Relaxed structures from a DFT study of these cases:
- interstitial C in Mo3Si (Pm-3n)
- off-center C on Si's site in Mo3Si (Pm-3n)
- off-center C on Mo's site in Mo3Si (Pm-3n)

They can include metastable forms and reference structures, such as a clean host or a free molecule. Learned potentials proposed many of the starting structures, and made any amorphous part.

A periodic cell (CMo162Si54), relaxed in r2SCAN:
217
Lattice="14.6531 0 0 0 14.6531 0 0 0 14.6531" pbc="T T T"
Si 4.866 0.022 0
C 0.648 1.004 0
Mo 8.575 2.445 0
Mo 11.02 2.429 0
Mo 13.473 2.421 0
Mo 3.76 2.519 0
Mo 6.158 2.454 0
Mo 1.393 2.766 0
Si 4.912 4.926 0
Si 9.786 4.874 0
Si 14.637 4.938 0
Mo 1.239 7.341 0
Mo 6.119 7.345 0
Mo 8.555 7.321 0
Mo 10.989 7.307 0
Mo 13.434 7.325 0
Mo 3.689 7.373 0
Si 0.01 9.72 0
Si 4.884 9.796 0
Si 9.756 9.75 0
Mo 13.356 12.032 0
Mo 1.206 12.153 0
Mo 3.645 12.236 0
Mo 6.087 12.224 0
Mo 8.515 12.206 0
Mo 10.939 12.174 0
Si 14.322 14.223 0
Si 9.733 14.643 0
Mo 7.318 0.004 1.221
Mo 2.412 0.061 1.223
Mo 7.345 4.891 1.222
Mo 12.221 4.873 1.223
Mo 2.492 4.981 1.238
Mo 12.191 9.728 1.228
Mo 2.448 9.777 1.225
Mo 7.32 9.773 1.222
Mo 12.13 14.611 1.24
Mo 0.014 1.2 2.351
Mo 4.883 1.233 2.44
Mo 9.762 1.218 2.446
Si 7.334 2.447 2.448
Si 12.223 2.427 2.432
Mo 0.011 3.671 2.444
Mo 4.91 3.684 2.448
Mo 9.781 3.656 2.442
Mo 9.776 6.099 2.445
Si 7.335 7.332 2.444
Si 12.213 7.309 2.447
Mo 9.763 8.54 2.447
Mo 4.892 8.564 2.447
Mo 4.876 11.004 2.443
Mo 9.754 10.982 2.447
Si 2.427 12.226 2.434
Si 7.311 12.214 2.445
Mo 4.87 13.444 2.441
Mo 9.747 13.423 2.45
Si 2.478 2.5 2.468
Mo 0.012 6.106 2.453
Mo 4.908 6.125 2.451
Si 2.452 7.361 2.453
Mo -0.001 8.539 2.452
Mo 14.64 10.964 2.452
Si 12.186 12.183 2.451
Mo 14.627 13.398 2.48
Mo 2.436 0.007 3.659
Mo 7.318 0.005 3.665
Mo 2.455 4.907 3.671
Mo 7.339 4.889 3.666
Mo 12.218 4.876 3.665
Mo 2.441 9.779 3.666
Mo 7.323 9.772 3.665
Mo 12.202 9.757 3.665
Mo 12.209 14.644 3.672
Si 0 0.009 4.87
Si 4.88 0.009 4.883
Mo 1.221 2.442 4.867
Mo 3.669 2.448 4.89
Mo 6.11 2.448 4.889
Mo 8.553 2.442 4.887
Mo 10.994 2.437 4.883
Mo 13.435 2.434 4.866
Si 0.005 4.882 4.887
Si 4.894 4.892 4.889
Si 9.775 4.881 4.886
Mo 1.224 7.33 4.891
Mo 3.667 7.335 4.89
Mo 6.11 7.334 4.889
Mo 8.55 7.326 4.887
Mo 10.993 7.321 4.887
Mo 13.434 7.321 4.888
Si 4.883 9.777 4.887
Si 9.764 9.765 4.888
Si 14.65 9.766 4.892
Mo 1.217 12.212 4.888
Mo 3.656 12.22 4.882
Mo 6.098 12.217 4.886
Mo 8.541 12.211 4.887
Mo 10.984 12.206 4.886
Mo 13.425 12.203 4.894
Si 9.765 14.651 4.885
Mo 2.439 0.005 6.104
Mo 7.324 0.002 6.106
Mo 2.447 4.884 6.109
Mo 7.333 4.886 6.107
Mo 12.214 4.878 6.106
Mo 2.441 9.773 6.107
Mo 7.324 9.773 6.106
Mo 12.207 9.762 6.107
Mo 12.212 14.65 6.109
Mo 0.002 1.219 7.327
Mo 4.883 1.226 7.327
Mo 9.773 1.219 7.327
Si 2.439 2.442 7.327
Si 7.33 2.443 7.327
Si 12.217 2.438 7.327
Mo 0.001 3.659 7.327
Mo 4.889 3.668 7.327
Mo 9.774 3.661 7.327
Mo 0.002 6.103 7.327
Mo 4.889 6.111 7.327
Mo 9.773 6.103 7.327
Si 2.445 7.328 7.327
Si 7.329 7.329 7.327
Si 12.212 7.321 7.327
Mo 0 8.546 7.327
Mo 9.767 8.545 7.327
Mo 4.886 8.554 7.327
Mo 4.879 10.997 7.327
Mo 9.766 10.989 7.327
Mo 14.652 10.988 7.327
Si 2.438 12.218 7.327
Si 7.322 12.214 7.327
Si 12.207 12.207 7.327
Mo 4.881 13.439 7.327
Mo 9.766 13.431 7.327
Mo 14.65 13.434 7.327
Mo 2.439 0.005 8.55
Mo 7.324 0.002 8.547
Mo 2.447 4.884 8.544
Mo 7.333 4.886 8.547
Mo 12.214 4.878 8.548
Mo 2.441 9.773 8.546
Mo 7.324 9.773 8.547
Mo 12.207 9.762 8.546
Mo 12.212 14.65 8.544
Si 0 0.009 9.783
Si 4.88 0.009 9.77
Mo 1.221 2.442 9.786
Mo 3.669 2.448 9.764
Mo 6.11 2.448 9.765
Mo 8.553 2.442 9.766
Mo 10.994 2.437 9.77
Mo 13.435 2.434 9.787
Si 0.005 4.882 9.766
Si 4.894 4.892 9.764
Si 9.775 4.881 9.768
Mo 1.224 7.33 9.762
Mo 3.667 7.335 9.763
Mo 6.11 7.334 9.765
Mo 8.55 7.326 9.766
Mo 10.993 7.321 9.766
Mo 13.434 7.321 9.765
Si 4.883 9.777 9.766
Si 9.764 9.765 9.765
Si 14.65 9.766 9.761
Mo 1.217 12.212 9.765
Mo 3.656 12.22 9.771
Mo 6.098 12.217 9.768
Mo 8.541 12.211 9.766
Mo 10.984 12.206 9.767
Mo 13.425 12.203 9.759
Si 9.765 14.651 9.768
Mo 2.436 0.007 10.994
Mo 7.318 0.005 10.988
Mo 2.455 4.907 10.982
Mo 7.339 4.889 10.987
Mo 12.218 4.876 10.988
Mo 2.441 9.779 10.987
Mo 7.323 9.772 10.988
Mo 12.202 9.757 10.988
Mo 12.209 14.644 10.981
Mo 4.883 1.233 12.214
Mo 9.762 1.218 12.207
Si 7.334 2.447 12.205
Si 12.223 2.427 12.221
Si 2.478 2.5 12.185
Mo 0.011 3.671 12.209
Mo 4.91 3.684 12.205
Mo 9.781 3.656 12.211
Mo 0.012 6.106 12.2
Mo 4.908 6.125 12.202
Mo 9.776 6.099 12.208
Si 7.335 7.332 12.209
Si 12.213 7.309 12.206
Si 2.452 7.361 12.2
Mo -0.001 8.539 12.201
Mo 9.763 8.54 12.206
Mo 4.892 8.564 12.206
Mo 4.876 11.004 12.21
Mo 9.754 10.982 12.206
Mo 14.64 10.964 12.201
Si 2.427 12.226 12.219
Si 7.311 12.214 12.208
Si 12.186 12.183 12.202
Mo 4.87 13.444 12.212
Mo 9.747 13.423 12.203
Mo 14.627 13.398 12.173
Mo 0.014 1.2 12.302
Mo 7.318 0.004 13.432
Mo 2.412 0.061 13.43
Mo 7.345 4.891 13.431
Mo 12.221 4.873 13.43
Mo 2.492 4.981 13.415
Mo 12.191 9.728 13.425
Mo 2.448 9.777 13.429
Mo 7.32 9.773 13.431
Mo 12.13 14.611 13.414

A periodic cell (CMo162Si53), relaxed in r2SCAN:
216
Lattice="14.6531 0 0 0 14.6531 0 0 0 14.6531" pbc="T T T"
Mo 1.191 2.35 0.004
Mo 3.654 2.437 0.006
Mo 6.103 2.441 0.002
Si 4.881 4.882 0.001
Mo 1.217 7.327 0
Mo 3.657 7.327 0
Mo 6.103 7.327 0
Mo 8.548 7.327 -0.001
Si 4.881 9.771 0.001
Mo 3.654 12.216 0.006
Mo 6.103 12.212 0.002
Mo 1.191 12.303 0.004
C 0.572 0 0.348
Mo 7.328 0 1.221
Mo 12.21 0 1.195
Mo 2.439 4.872 1.219
Mo 7.326 4.886 1.221
Mo 12.216 4.879 1.218
Mo 2.439 9.781 1.219
Mo 7.326 9.768 1.221
Mo 12.216 9.774 1.218
Mo 2.511 0 1.265
Mo 0.028 1.213 2.373
Mo 9.776 1.22 2.437
Si 2.46 2.444 2.448
Si 7.338 2.444 2.443
Si 12.222 2.437 2.438
Mo 0.002 3.659 2.439
Mo 4.889 3.664 2.445
Mo 9.772 3.663 2.439
Mo 0.001 6.103 2.434
Mo 4.881 6.105 2.442
Mo 9.772 6.106 2.44
Si 2.44 7.327 2.441
Si 7.326 7.327 2.442
Si 12.214 7.327 2.438
Mo 4.881 8.548 2.442
Mo 9.772 8.547 2.44
Mo 0.001 8.55 2.434
Mo 0.002 10.994 2.439
Mo 4.889 10.989 2.445
Mo 9.772 10.99 2.439
Si 2.46 12.209 2.448
Si 7.338 12.209 2.443
Si 12.222 12.216 2.438
Mo 0.028 13.44 2.373
Mo 9.776 13.433 2.437
Mo 4.905 1.225 2.454
Mo 4.905 13.428 2.454
Mo 12.22 0 3.641
Mo 2.465 0 3.687
Mo 7.338 0 3.666
Mo 2.442 4.883 3.664
Mo 7.328 4.886 3.663
Mo 12.213 4.882 3.66
Mo 2.442 9.77 3.664
Mo 7.328 9.767 3.663
Mo 12.213 9.772 3.66
Si 0.002 0 4.848
Si 4.893 0 4.893
Si 9.78 0 4.88
Mo 1.222 2.438 4.878
Mo 3.667 2.442 4.89
Mo 6.108 2.443 4.889
Mo 8.551 2.442 4.884
Mo 10.993 2.441 4.878
Mo 13.436 2.437 4.873
Si 0.001 4.883 4.881
Si 4.885 4.885 4.886
Si 9.771 4.884 4.882
Mo 1.221 7.327 4.881
Mo 3.663 7.327 4.885
Mo 6.106 7.327 4.884
Mo 8.549 7.327 4.884
Mo 10.991 7.327 4.882
Mo 13.434 7.327 4.88
Si 0.001 9.77 4.881
Si 4.885 9.768 4.886
Si 9.771 9.769 4.882
Mo 1.222 12.215 4.878
Mo 3.667 12.211 4.89
Mo 6.108 12.21 4.889
Mo 8.551 12.211 4.884
Mo 10.993 12.212 4.878
Mo 13.436 12.216 4.873
Mo 2.436 0 6.12
Mo 7.332 0 6.106
Mo 12.219 0 6.096
Mo 2.441 4.882 6.105
Mo 7.328 4.884 6.105
Mo 12.213 4.882 6.103
Mo 2.441 9.771 6.105
Mo 7.328 9.769 6.105
Mo 12.213 9.771 6.103
Mo 4.884 1.221 7.331
Mo 9.771 1.221 7.324
Mo 14.651 1.218 7.324
Si 2.44 2.442 7.331
Si 7.327 2.442 7.328
Si 12.212 2.44 7.324
Mo 0 3.659 7.325
Mo 4.884 3.663 7.329
Mo 9.769 3.663 7.324
Mo -0.001 6.105 7.326
Mo 4.882 6.105 7.328
Mo 9.77 6.105 7.326
Si 2.44 7.327 7.326
Si 7.326 7.327 7.326
Si 12.212 7.327 7.325
Mo -0.001 8.549 7.326
Mo 4.882 8.548 7.328
Mo 9.77 8.548 7.326
Mo 0 10.994 7.325
Mo 4.884 10.99 7.329
Mo 9.769 10.99 7.324
Si 2.44 12.211 7.331
Si 7.327 12.211 7.328
Si 12.212 12.213 7.324
Mo 4.884 13.432 7.331
Mo 9.771 13.432 7.324
Mo 14.651 13.435 7.324
Mo 7.325 0 8.549
Mo 12.211 0 8.545
Mo 2.439 4.883 8.549
Mo 7.326 4.885 8.548
Mo 12.211 4.883 8.545
Mo 2.439 9.77 8.549
Mo 7.326 9.768 8.548
Mo 12.211 9.77 8.545
Mo 2.436 0 8.557
Si 4.88 0 9.773
Si 9.766 0 9.765
Si 14.647 0 9.788
Mo 1.219 2.439 9.775
Mo 3.661 2.441 9.773
Mo 6.103 2.442 9.771
Mo 8.545 2.443 9.768
Mo 10.987 2.441 9.765
Mo 13.431 2.437 9.773
Si 4.882 4.884 9.771
Si 9.768 4.884 9.768
Si 14.651 4.882 9.771
Mo 1.22 7.327 9.771
Mo 3.661 7.327 9.77
Mo 6.104 7.327 9.77
Mo 8.547 7.327 9.767
Mo 10.989 7.327 9.768
Mo 13.432 7.327 9.77
Si 4.882 9.769 9.771
Si 9.768 9.769 9.768
Si 14.651 9.771 9.771
Mo 1.219 12.214 9.775
Mo 3.661 12.212 9.773
Mo 6.103 12.211 9.771
Mo 8.545 12.21 9.768
Mo 10.987 12.212 9.765
Mo 13.431 12.216 9.773
Mo 2.44 0 11.002
Mo 7.322 0 10.991
Mo 12.198 0 10.993
Mo 2.438 4.882 10.991
Mo 7.324 4.885 10.99
Mo 12.21 4.882 10.988
Mo 2.438 9.771 10.991
Mo 7.324 9.768 10.99
Mo 12.21 9.771 10.988
Mo 4.879 1.22 12.215
Mo 9.762 1.221 12.207
Mo 14.636 1.207 12.234
Si 2.44 2.436 12.221
Si 7.324 2.443 12.212
Si 12.204 2.441 12.207
Mo -0.001 3.651 12.211
Mo 4.88 3.664 12.213
Mo 9.766 3.663 12.21
Mo -0.001 6.102 12.216
Mo 4.88 6.105 12.212
Mo 9.769 6.106 12.211
Si 2.437 7.327 12.213
Si 7.324 7.327 12.211
Si 12.213 7.327 12.21
Mo 4.88 8.548 12.212
Mo 9.769 8.547 12.211
Mo -0.001 8.551 12.216
Mo -0.001 11.002 12.211
Mo 4.88 10.989 12.213
Mo 9.766 10.99 12.21
Si 2.44 12.217 12.221
Si 7.324 12.21 12.212
Si 12.204 12.212 12.207
Mo 4.879 13.433 12.215
Mo 9.762 13.432 12.207
Mo 14.636 13.446 12.234
Mo 2.402 0 13.441
Mo 7.324 0 13.434
Mo 12.202 0 13.433
Mo 2.435 4.871 13.434
Mo 7.324 4.885 13.432
Mo 12.216 4.88 13.432
Mo 2.435 9.782 13.434
Mo 7.324 9.768 13.432
Mo 12.216 9.773 13.432
Si 4.88 0 14.645
Si 9.773 0 14.649
Mo 13.416 2.409 14.645
Mo 13.416 12.244 14.645
Mo 8.546 2.442 14.651
Mo 10.986 2.448 14.65
Si 0.006 4.846 14.651
Si 9.768 4.887 14.651
Mo 10.995 7.327 14.652
Mo 13.437 7.327 14.651
Si 0.006 9.807 14.651
Si 9.768 9.766 14.651
Mo 8.546 12.211 14.651
Mo 10.986 12.205 14.65

A periodic cell (CMo161Si54), relaxed in r2SCAN:
216
Lattice="14.6531 0 0 0 14.6531 0 0 0 14.6531" pbc="T T T"
Si 0.039 0.001 0.022
Si 4.838 0.005 0.04
Mo 1.214 2.438 0.015
Mo 3.656 2.44 0.022
Mo 6.1 2.434 0.017
Mo 13.424 2.438 0.002
Mo 6.104 7.327 0
Si 0 9.777 0.002
Si 4.883 9.777 0.003
Si 9.768 9.77 0
Mo 1.219 12.227 0.029
Mo 3.663 12.23 0.032
Mo 6.104 12.217 0.007
Mo 8.544 12.21 0.001
Mo 10.989 12.21 -0.001
Mo 13.43 12.217 0.004
Mo 7.327 0 1.222
Mo 12.196 -0.001 1.216
Mo 2.44 4.914 1.209
Mo 7.327 4.886 1.22
Mo 12.205 4.889 1.217
Mo 2.442 9.777 1.225
Mo 7.327 9.766 1.222
Mo 12.209 9.766 1.22
Mo 2.436 0.009 1.611
Mo 9.764 1.22 2.44
Mo 14.589 1.212 2.434
Si 7.328 2.441 2.444
Si 12.192 2.449 2.438
Si 2.416 2.524 2.411
Mo 4.894 3.669 2.439
Mo 9.765 3.664 2.439
Mo 14.641 3.666 2.434
Mo 0 6.106 2.439
Mo 4.882 6.105 2.438
Mo 9.768 6.107 2.441
Si 2.441 7.341 2.442
Si 7.326 7.324 2.443
Si 12.211 7.325 2.442
Mo 4.888 8.542 2.443
Mo 9.769 8.545 2.441
Mo 14.649 8.546 2.442
Mo 4.888 10.977 2.45
Mo 9.769 10.987 2.442
Mo 14.651 10.982 2.447
Si 7.332 12.204 2.446
Si 12.204 12.206 2.443
Mo 9.764 13.429 2.441
Mo 14.62 13.43 2.443
Mo 4.874 1.212 2.491
Si 2.44 12.221 2.484
Mo 4.915 13.413 2.452
C 2.681 0.952 3.628
Mo 2.441 4.902 3.659
Mo 7.33 4.886 3.664
Mo 12.209 4.887 3.662
Mo 2.442 9.759 3.671
Mo 7.332 9.762 3.664
Mo 12.207 9.763 3.663
Mo 7.342 14.647 3.661
Mo 12.19 14.649 3.655
Mo 1.211 2.44 4.846
Mo 6.117 2.444 4.879
Mo 8.553 2.44 4.887
Mo 10.985 2.442 4.885
Mo 13.425 2.44 4.868
Mo 3.686 2.475 4.855
Si 0.001 4.876 4.88
Si 4.892 4.891 4.886
Si 9.77 4.882 4.885
Mo 1.221 7.321 4.886
Mo 3.663 7.321 4.888
Mo 6.108 7.326 4.887
Mo 8.551 7.325 4.886
Mo 10.99 7.325 4.886
Mo 13.432 7.324 4.885
Si 0 9.764 4.883
Si 4.887 9.759 4.886
Si 9.77 9.766 4.885
Mo 1.225 12.195 4.883
Mo 3.665 12.186 4.887
Mo 6.117 12.192 4.884
Mo 8.552 12.205 4.888
Mo 10.99 12.205 4.886
Mo 13.426 12.2 4.879
Si 4.919 14.604 4.89
Si 9.771 14.649 4.888
Si 14.637 14.625 4.857
Mo 2.444 0.017 5.717
Mo 2.443 4.881 6.104
Mo 7.33 4.884 6.107
Mo 12.212 4.882 6.103
Mo 2.443 9.761 6.109
Mo 7.33 9.764 6.109
Mo 12.211 9.764 6.107
Mo 7.333 14.648 6.107
Mo 12.213 14.651 6.101
Mo 0.014 1.224 7.294
Mo 4.879 1.224 7.301
Mo 9.772 1.219 7.329
Si 2.447 2.394 7.282
Si 7.326 2.439 7.327
Si 12.218 2.439 7.322
Mo 0.006 3.663 7.318
Mo 4.888 3.667 7.329
Mo 9.77 3.661 7.328
Mo 0 6.104 7.325
Mo 4.886 6.105 7.33
Mo 9.771 6.104 7.327
Si 2.443 7.324 7.33
Si 7.327 7.325 7.329
Si 12.213 7.324 7.327
Mo 0.002 8.546 7.326
Mo 4.884 8.547 7.329
Mo 9.77 8.547 7.329
Mo 0.008 10.989 7.323
Mo 4.88 10.986 7.328
Mo 9.771 10.989 7.327
Si 7.324 12.209 7.329
Si 12.219 12.21 7.325
Si 2.445 12.253 7.303
Mo 0.015 13.429 7.303
Mo 4.878 13.426 7.316
Mo 9.772 13.431 7.33
Mo 2.446 0.003 8.435
Mo 7.318 -0.001 8.548
Mo 12.225 -0.001 8.543
Mo 2.444 4.873 8.542
Mo 7.329 4.883 8.549
Mo 12.213 4.882 8.545
Mo 7.326 9.769 8.549
Mo 12.214 9.769 8.548
Mo 2.443 9.776 8.55
Si 0.034 0.003 9.754
Si 4.854 0.004 9.76
Si 9.77 0 9.768
Mo 1.225 2.442 9.754
Mo 3.662 2.443 9.758
Mo 6.102 2.436 9.768
Mo 8.546 2.441 9.769
Mo 10.993 2.44 9.767
Mo 13.438 2.436 9.762
Si 0 4.884 9.766
Si 4.885 4.884 9.771
Si 9.77 4.883 9.769
Mo 1.223 7.327 9.769
Mo 3.663 7.327 9.771
Mo 6.105 7.327 9.77
Mo 8.548 7.327 9.77
Mo 10.991 7.326 9.769
Mo 13.434 7.327 9.768
Si 0.001 9.772 9.769
Si 4.884 9.772 9.772
Si 9.77 9.77 9.769
Mo 1.225 12.215 9.762
Mo 3.661 12.215 9.765
Mo 6.102 12.216 9.771
Mo 8.546 12.212 9.769
Mo 10.993 12.212 9.768
Mo 13.437 12.217 9.767
Mo 2.442 0.002 10.99
Mo 7.318 0.001 10.991
Mo 12.219 0 10.987
Mo 2.442 4.88 10.984
Mo 7.325 4.883 10.991
Mo 12.212 4.883 10.988
Mo 2.442 9.778 10.992
Mo 7.325 9.77 10.991
Mo 12.213 9.771 10.99
Mo 0.002 1.222 12.216
Mo 4.88 1.221 12.221
Mo 9.766 1.221 12.209
Si 2.441 2.413 12.214
Si 7.321 2.442 12.215
Si 12.212 2.442 12.208
Mo 0.004 3.661 12.209
Mo 4.879 3.66 12.214
Mo 9.767 3.663 12.209
Mo 0.001 6.105 12.21
Mo 4.882 6.105 12.212
Mo 9.768 6.105 12.21
Si 2.442 7.33 12.212
Si 7.324 7.328 12.211
Si 12.212 7.328 12.209
Mo 9.769 8.549 12.21
Mo 0.002 8.552 12.212
Mo 4.882 8.552 12.213
Mo 0.008 10.997 12.214
Mo 4.876 10.997 12.217
Mo 9.768 10.991 12.21
Si 2.443 12.247 12.227
Si 7.324 12.211 12.213
Si 12.214 12.212 12.211
Mo 0.004 13.437 12.217
Mo 4.88 13.437 12.222
Mo 9.768 13.433 12.209
Mo 7.316 0.001 13.434
Mo 12.215 0.001 13.43
Mo 2.44 4.879 13.427
Mo 7.323 4.884 13.433
Mo 12.211 4.885 13.43
Mo 2.442 9.784 13.437
Mo 7.325 9.771 13.433
Mo 12.211 9.771 13.432
Mo 2.441 0.006 13.556
Mo 10.986 2.441 14.649
Si 14.65 4.883 14.65
Mo 10.989 7.328 14.65
Si 9.764 14.652 14.649
Mo 8.542 2.441 14.651
Si 4.882 4.882 14.651
Si 9.766 4.884 14.65
Mo 1.219 7.333 14.65
Mo 3.663 7.333 14.651
Mo 8.547 7.327 14.651
Mo 13.432 7.328 14.651
